Relaxed point defects in CuGaCOCl4 (P-1)

Each is one defect in a periodic cell, named by the atoms that it adds and removes. Nearby atoms may have rearranged, and its site needn't be the most stable one. Unless it was free, the lattice is the bulk crystal's, which may come from another functional.

S in place of one Cl atom (C6Cl23Cu6Ga6O6S, charge -1), loosely relaxed in r2SCAN+rVV10:
48
Lattice="-7.2979 -6.7045 0.4134 -5.6928 2.9103 8.1764 -7.7093 3.637 -7.5871" pbc="T T T"
Cl -9.103 0.813 -6.06
Cu -13.093 -2.26 -5.784
Ga -9.182 2.903 -5.602
C -12.806 -0.502 -5.54
O -12.55 0.612 -5.472
Cl -10.928 3.345 -4.304
Cl -11.289 -3.213 -4.177
Cl -14.756 -3.079 -4.063
Cl -7.163 -0.016 -2.741
Cl -10.578 0.14 -2.623
Cl -14.064 -0.119 -2.375
Ga -5.364 0.664 -1.642
O -9.389 -3.8 -1.371
Cu -8.846 -0.909 -1.366
O -9.049 2.893 -1.41
C -8.846 4.016 -1.364
C -9.121 -2.692 -1.322
Ga -12.294 0.594 -1.307
Cu -16 -0.892 -0.999
Cl -12.372 2.672 -0.818
Cl -12.8 -3.958 -0.746
Cl -5.193 -0.615 0.165
Cl -1.776 0.544 0.197
Cl -12.021 -0.685 0.494
Cl -8.606 0.487 0.497
S -18.945 -0.84 0.803
Cl -15.43 0.466 0.835
Cl -8.318 -2.87 1.806
Cl -7.942 3.786 1.755
Cu -4.911 0.775 2.019
Ga -8.416 -0.793 2.305
Cu -11.881 0.73 2.346
C -11.569 2.507 2.347
C -11.96 -4.144 2.4
O -11.716 -3.03 2.442
O -11.296 3.609 2.455
Ga -15.36 -0.825 2.64
Cl -6.622 -0.113 3.401
Cl -10.102 -0.28 3.612
Cl -13.523 -0.181 3.725
Cl -9.764 -3.428 5.22
Cl -9.375 3.078 5.231
Cl -13.268 -3.633 5.452
O -8.106 -0.785 6.479
C -7.822 0.319 6.528
Cu -7.446 2.08 6.465
Ga -11.444 -3.073 6.745
Cl -11.577 -0.901 6.941

S in place of one Cl atom (C6Cl23Cu6Ga6O6S, charge +1), loosely relaxed in r2SCAN+rVV10:
48
Lattice="-7.2979 -6.7045 0.4134 -5.6928 2.9103 8.1764 -7.7093 3.637 -7.5871" pbc="T T T"
Cl -9.055 0.884 -6.107
Cu -12.874 -2.432 -5.94
Ga -9.147 2.984 -5.759
C -12.613 -0.585 -5.627
O -12.448 0.522 -5.437
Cl -14.56 -2.964 -4.43
Cl -10.756 3.533 -4.364
Cl -11.237 -3.25 -4.183
Cl -7.246 0.045 -2.764
Cl -10.777 0.105 -2.559
Cl -14.263 -0.362 -2.078
Ga -5.424 0.689 -1.676
O -9.007 2.99 -1.502
O -9.587 -3.695 -1.349
C -9.264 -2.604 -1.293
Cu -8.901 -0.816 -1.349
C -8.906 4.095 -1.277
Ga -12.425 0.508 -1.15
Cl -12.585 2.608 -0.778
Cl -12.854 -3.953 -0.73
Cu -16.282 -0.675 -0.658
Cl -1.636 0.563 -0.005
Cl -5.159 -0.653 0.091
S -18.37 -0.802 0.515
Cl -8.567 0.531 0.534
Cl -12.001 -0.725 0.64
Cl -15.303 0.57 1.016
Cl -7.842 3.824 1.698
Cl -8.312 -2.896 1.791
Cu -4.968 0.707 1.974
Ga -8.361 -0.82 2.297
C -11.546 2.516 2.346
O -11.294 3.628 2.335
C -11.932 -4.21 2.362
O -11.629 -3.116 2.462
Cu -11.778 0.72 2.45
Ga -15.187 -0.849 2.784
Cl -6.53 -0.256 3.407
Cl -10.002 -0.264 3.662
Cl -13.404 -0.222 3.896
Cl -5.961 2.855 4.98
Cl -9.445 3.125 5.146
Cl -9.749 -3.288 5.216
Cu -7.69 2.065 6.344
Ga -11.562 -3.046 6.546
C -8.062 0.305 6.553
O -8.392 -0.781 6.654
Cl -11.825 -1.003 7.107

S in place of one Cl atom (C6Cl23Cu6Ga6O6S, atomic moments summing to 0.8 μB), loosely relaxed in r2SCAN+rVV10:
48
Lattice="-7.2979 -6.7045 0.4134 -5.6928 2.9103 8.1764 -7.7093 3.637 -7.5871" pbc="T T T"
Cl -9.112 0.811 -6.094
Cu -12.971 -2.415 -5.827
Ga -9.154 2.899 -5.665
C -12.722 -0.586 -5.592
O -12.485 0.519 -5.462
Cl -10.819 3.437 -4.332
Cl -11.248 -3.215 -4.173
Cl -14.615 -3.117 -4.247
Cl -7.186 -0.042 -2.735
Cl -10.65 0.17 -2.597
Cl -14.151 -0.291 -2.228
Ga -5.398 0.665 -1.642
O -9.035 2.961 -1.457
O -9.497 -3.764 -1.329
C -9.216 -2.659 -1.287
Cu -8.904 -0.881 -1.349
Ga -12.38 0.544 -1.269
C -8.946 4.079 -1.277
Cl -12.496 2.635 -0.833
Cl -12.861 -3.954 -0.74
Cu -16.401 -0.755 -0.633
Cl -5.119 -0.629 0.147
Cl -1.602 0.52 0.094
Cl -8.557 0.506 0.502
S -18.544 -0.793 0.576
Cl -11.993 -0.676 0.55
Cl -15.352 0.532 0.962
Cl -7.9 3.825 1.739
Cl -8.306 -2.876 1.819
Cu -4.923 0.772 1.994
Ga -8.369 -0.793 2.295
C -11.577 2.535 2.328
C -11.944 -4.149 2.38
O -11.681 -3.041 2.447
Cu -11.814 0.748 2.374
O -11.32 3.646 2.376
Ga -15.231 -0.824 2.736
Cl -6.553 -0.174 3.401
Cl -10.029 -0.229 3.629
Cl -13.421 -0.21 3.829
Cl -5.978 2.963 5.004
Cl -9.768 -3.334 5.188
Cl -9.401 3.129 5.198
Cu -7.624 2.058 6.399
O -8.241 -0.815 6.515
C -7.952 0.288 6.511
Ga -11.519 -3.006 6.566
Cl -11.725 -0.915 7.014
